Relaxed surfaces of ZnFe5O9 (P21/c)

Miller indices refer to the conventional cell with roughly a = 22.2 Å, b = 5.1 Å, c = 5.4 Å, beta = 98.0°. A slab's termination, or an adsorbate's site, needn't be the most stable one. Unless it was free, the lattice is the bulk crystal's, which may come from another functional.

A (100) slab with H added as an adsorbate (40 Fe, 1 H, 72 O and 8 Zn atoms, net moment 1 μB), relaxed in r2SCAN+U with the first 36 atoms held:
121
Lattice="5.0706 0 0 0 5.4129 0 0 0 56.6379" pbc="T T F"
O 3.233 0.831 5.839
O 4.368 3.539 5.84
Zn 5.02 1.6 6.11
Zn 2.583 4.306 6.11
O 1.605 2.678 6.76
O 0.927 5.384 6.762
Fe 2.584 1.296 7.484
Fe 5.019 4.005 7.483
O 4.256 2.285 8.039
O 3.349 4.991 8.041
O 1.782 1.292 9.274
O 0.754 3.997 9.275
Fe 0.046 2.082 9.724
Fe 2.49 4.79 9.727
O 4.091 0.631 10.525
O 3.515 3.338 10.525
Fe 5.038 4.534 11.249
Fe 2.568 1.83 11.25
O 0.795 2.615 11.588
O 1.739 5.322 11.587
O 3.314 1.697 13.047
O 4.292 4.404 13.047
Fe 0.008 2.474 13.382
Fe 2.526 5.178 13.382
O 0.989 0.983 14.161
O 1.545 3.689 14.161
Fe 2.542 2.202 14.941
Fe 5.062 4.91 14.941
O 3.303 0.268 15.294
O 4.3 2.975 15.294
O 1.765 2.075 16.728
O 0.769 4.781 16.728
Fe 2.526 0.141 17.08
Fe 0.005 2.846 17.08
O 4.079 1.36 17.861
O 3.524 4.068 17.861
Fe 2.542 2.577 18.64
Fe 5.06 5.282 18.64
O 1.755 0.646 18.974
O 0.776 3.352 18.975
O 3.326 2.435 20.436
O 4.276 5.142 20.435
Fe 2.502 0.511 20.77
Fe 0.028 3.219 20.77
O 0.975 1.71 21.498
O 1.555 4.416 21.499
Fe 5.028 0.26 22.305
Fe 2.572 2.964 22.304
O 3.28 1.048 22.734
O 4.319 3.755 22.733
O 0.809 0.035 23.994
O 1.717 2.74 23.99
Fe 2.472 1.028 24.511
Fe 0.061 3.734 24.51
O 4.14 2.382 25.196
O 3.462 5.083 25.195
Zn 5.024 0.798 26.093
Zn 2.578 3.501 26.089
O 1.82 1.461 26.204
O 0.715 4.167 26.203
O 4.352 0.514 27.936
O 3.247 3.22 27.935
Zn 2.489 1.18 28.049
Zn 0.043 3.883 28.045
O 0.927 2.299 28.942
O 1.605 5.011 28.944
Fe 5.006 0.947 29.629
Fe 2.595 3.653 29.628
O 3.349 1.941 30.148
O 4.257 4.646 30.144
O 0.748 0.926 31.406
O 1.786 3.633 31.404
Fe 2.495 1.717 31.835
Fe 0.038 4.421 31.833
O 3.511 0.265 32.64
O 4.091 2.971 32.641
Fe 5.039 1.462 33.368
Fe 2.564 4.17 33.369
O 1.741 2.246 33.703
O 0.79 4.952 33.704
O 4.291 1.329 35.163
O 3.312 4.035 35.165
Fe 2.525 2.104 35.499
Fe 0.006 4.812 35.499
O 1.543 0.614 36.278
O 0.988 3.322 36.277
Fe 5.062 1.835 37.058
Fe 2.54 4.54 37.059
O 3.302 2.606 37.41
O 4.297 5.313 37.41
O 0.769 1.706 38.844
O 1.762 4.412 38.846
Fe 2.527 2.477 39.197
Fe 0.002 5.186 39.198
O 3.522 0.991 39.979
O 4.078 3.698 39.973
Fe 5.062 2.21 40.756
Fe 2.535 4.913 40.753
O 0.773 0.278 41.096
O 1.757 2.981 41.095
O 4.285 2.086 42.543
O 3.321 4.763 42.549
Fe 0.011 0.153 42.89
Fe 2.519 2.847 42.884
O 1.554 1.354 43.632
O 0.994 4.06 43.634
Fe 2.554 5.291 44.412
Fe 5.064 2.6 44.454
O 4.298 0.669 44.777
O 3.318 3.387 44.907
O 1.74 5.115 46.144
O 0.857 2.398 46.162
Fe 0.026 0.585 46.55
Fe 2.531 3.342 46.688
O 3.521 1.899 47.379
O 4.143 4.64 47.489
Zn 2.527 0.303 48.044
Zn 0.059 3.019 48.021
O 1.84 3.777 48.331
O 0.824 1.141 48.605
H 0.299 0.529 49.131

A (100) slab with H added as an adsorbate (40 Fe, 1 H, 72 O and 8 Zn atoms, net moment 1 μB), relaxed in r2SCAN+U with the first 36 atoms held:
121
Lattice="5.0706 0 0 0 5.4129 0 0 0 56.6379" pbc="T T F"
O 3.233 0.831 5.839
O 4.368 3.539 5.84
Zn 5.02 1.6 6.11
Zn 2.583 4.306 6.11
O 1.605 2.678 6.76
O 0.927 5.384 6.762
Fe 2.584 1.296 7.484
Fe 5.019 4.005 7.483
O 4.256 2.285 8.039
O 3.349 4.991 8.041
O 1.782 1.292 9.274
O 0.754 3.997 9.275
Fe 0.046 2.082 9.724
Fe 2.49 4.79 9.727
O 4.091 0.631 10.525
O 3.515 3.338 10.525
Fe 5.038 4.534 11.249
Fe 2.568 1.83 11.25
O 0.795 2.615 11.588
O 1.739 5.322 11.587
O 3.314 1.697 13.047
O 4.292 4.404 13.047
Fe 0.008 2.474 13.382
Fe 2.526 5.178 13.382
O 0.989 0.983 14.161
O 1.545 3.689 14.161
Fe 2.542 2.202 14.941
Fe 5.062 4.91 14.941
O 3.303 0.268 15.294
O 4.3 2.975 15.294
O 1.765 2.075 16.728
O 0.769 4.781 16.728
Fe 2.526 0.141 17.08
Fe 0.005 2.846 17.08
O 4.079 1.36 17.861
O 3.524 4.068 17.861
Fe 2.542 2.578 18.641
Fe 5.06 5.282 18.641
O 1.755 0.646 18.973
O 0.776 3.352 18.974
O 3.326 2.436 20.435
O 4.276 5.143 20.434
Fe 2.502 0.511 20.771
Fe 0.028 3.219 20.772
O 0.975 1.71 21.497
O 1.555 4.416 21.498
Fe 5.028 0.261 22.306
Fe 2.572 2.965 22.305
O 3.28 1.048 22.733
O 4.319 3.755 22.732
O 0.81 0.035 23.994
O 1.717 2.74 23.99
Fe 2.472 1.029 24.511
Fe 0.061 3.735 24.511
O 4.14 2.382 25.196
O 3.462 5.084 25.195
Zn 5.024 0.799 26.095
Zn 2.578 3.502 26.091
O 1.82 1.462 26.204
O 0.715 4.167 26.203
O 4.352 0.515 27.936
O 3.247 3.221 27.935
Zn 0.043 3.886 28.047
Zn 2.489 1.183 28.051
O 0.927 2.301 28.942
O 1.606 5.012 28.943
Fe 5.006 0.948 29.629
Fe 2.595 3.655 29.629
O 3.349 1.943 30.149
O 4.258 4.648 30.144
O 0.748 0.928 31.405
O 1.786 3.635 31.404
Fe 2.495 1.719 31.836
Fe 0.038 4.423 31.834
O 3.512 0.267 32.64
O 4.092 2.973 32.64
Fe 5.039 1.464 33.369
Fe 2.565 4.172 33.37
O 1.741 2.248 33.703
O 0.79 4.954 33.704
O 4.291 1.332 35.163
O 3.312 4.038 35.164
Fe 2.526 2.106 35.5
Fe 0.006 4.814 35.5
O 1.543 0.616 36.277
O 0.988 3.324 36.277
Fe 5.063 1.838 37.06
Fe 2.539 4.542 37.06
O 3.303 2.609 37.41
O 4.298 5.316 37.41
O 0.771 1.708 38.845
O 1.76 4.414 38.845
Fe 2.53 2.481 39.199
Fe 0 5.187 39.198
O 3.522 0.993 39.975
O 4.078 3.699 39.973
Fe 5.069 2.212 40.751
Fe 2.532 4.917 40.754
O 0.769 0.279 41.099
O 1.76 2.985 41.101
O 4.291 2.083 42.539
O 3.31 4.784 42.539
Fe 5.066 0.157 42.887
Fe 2.531 2.853 42.895
O 1.538 1.362 43.648
O 0.985 4.073 43.647
Fe 5.066 2.6 44.438
Fe 2.525 5.281 44.439
O 4.266 0.675 44.802
O 3.322 3.374 44.826
O 0.831 2.401 46.197
O 1.684 5.143 46.181
Fe 5.064 0.578 46.561
Fe 2.543 3.253 46.647
O 4.096 4.558 47.429
O 3.567 1.805 47.513
Zn 2.523 0.215 48.046
Zn 0.068 3.002 48.057
O 1.781 3.818 48.5
O 0.88 1.098 48.619
H 0.388 0.518 49.211

A (100) slab (40 Fe, 72 O and 8 Zn atoms), relaxed in r2SCAN+U with the first 36 atoms held:
120
Lattice="5.0706 0 0 0 5.4129 0 0 0 56.6379" pbc="T T F"
O 3.233 0.831 5.839
O 4.368 3.539 5.84
Zn 5.02 1.6 6.11
Zn 2.583 4.306 6.11
O 1.605 2.678 6.76
O 0.927 5.384 6.762
Fe 2.584 1.296 7.484
Fe 5.019 4.005 7.483
O 4.256 2.285 8.039
O 3.349 4.991 8.041
O 1.782 1.292 9.274
O 0.754 3.997 9.275
Fe 0.046 2.082 9.724
Fe 2.49 4.79 9.727
O 4.091 0.631 10.525
O 3.515 3.338 10.525
Fe 5.038 4.534 11.249
Fe 2.568 1.83 11.25
O 0.795 2.615 11.588
O 1.739 5.322 11.587
O 3.314 1.697 13.047
O 4.292 4.404 13.047
Fe 0.008 2.474 13.382
Fe 2.526 5.178 13.382
O 0.989 0.983 14.161
O 1.545 3.689 14.161
Fe 2.542 2.202 14.941
Fe 5.062 4.91 14.941
O 3.303 0.268 15.294
O 4.3 2.975 15.294
O 1.765 2.075 16.728
O 0.769 4.781 16.728
Fe 2.526 0.141 17.08
Fe 0.005 2.846 17.08
O 4.079 1.36 17.861
O 3.524 4.068 17.861
Fe 2.542 2.577 18.64
Fe 5.061 5.282 18.64
O 1.755 0.646 18.974
O 0.776 3.352 18.975
O 3.326 2.435 20.436
O 4.277 5.142 20.435
Fe 2.503 0.51 20.77
Fe 0.029 3.219 20.771
O 0.976 1.709 21.498
O 1.557 4.414 21.499
Fe 5.029 0.259 22.306
Fe 2.573 2.963 22.305
O 3.281 1.048 22.735
O 4.32 3.754 22.734
O 0.811 0.035 23.995
O 1.719 2.739 23.991
Fe 2.473 1.028 24.512
Fe 0.063 3.735 24.511
O 4.141 2.381 25.198
O 3.463 5.083 25.197
Zn 5.025 0.798 26.096
Zn 2.581 3.501 26.092
O 1.822 1.462 26.207
O 0.717 4.167 26.205
O 4.355 0.514 27.939
O 3.25 3.22 27.938
Zn 0.047 3.884 28.048
Zn 2.492 1.181 28.052
O 0.931 2.3 28.946
O 1.609 5.012 28.947
Fe 5.01 0.947 29.633
Fe 2.6 3.653 29.632
O 4.262 4.647 30.149
O 3.354 1.943 30.153
O 0.752 0.927 31.41
O 1.791 3.634 31.409
Fe 2.499 1.719 31.839
Fe 0.043 4.423 31.838
O 3.516 0.267 32.645
O 4.097 2.973 32.646
Fe 5.043 1.463 33.373
Fe 2.57 4.171 33.374
O 1.746 2.247 33.708
O 0.795 4.953 33.709
O 4.297 1.33 35.17
O 3.317 4.036 35.17
Fe 2.53 2.104 35.504
Fe 0.012 4.813 35.505
O 1.549 0.614 36.283
O 0.993 3.322 36.283
Fe 5.066 1.835 37.064
Fe 2.546 4.54 37.064
O 3.307 2.606 37.417
O 4.304 5.313 37.417
O 0.772 1.707 38.851
O 1.769 4.413 38.851
Fe 2.53 2.48 39.204
Fe 0.01 5.184 39.203
O 3.528 0.993 39.984
O 4.083 3.698 39.984
Fe 5.064 2.207 40.762
Fe 2.547 4.915 40.763
O 0.78 0.277 41.098
O 1.759 2.984 41.097
O 4.278 2.066 42.557
O 3.334 4.772 42.558
Fe 0.035 0.146 42.895
Fe 2.504 2.85 42.895
O 1.558 1.342 43.62
O 0.982 4.049 43.62
Fe 5.026 2.598 44.421
Fe 2.583 5.302 44.419
O 4.318 0.684 44.873
O 3.291 3.389 44.872
O 0.817 2.396 46.107
O 1.723 5.102 46.105
Fe 0.054 0.676 46.662
Fe 2.488 3.385 46.663
O 3.468 2.004 47.387
O 4.144 4.711 47.384
Zn 2.491 0.374 48.035
Zn 0.052 3.08 48.038
O 0.705 1.142 48.306
O 1.839 3.85 48.307
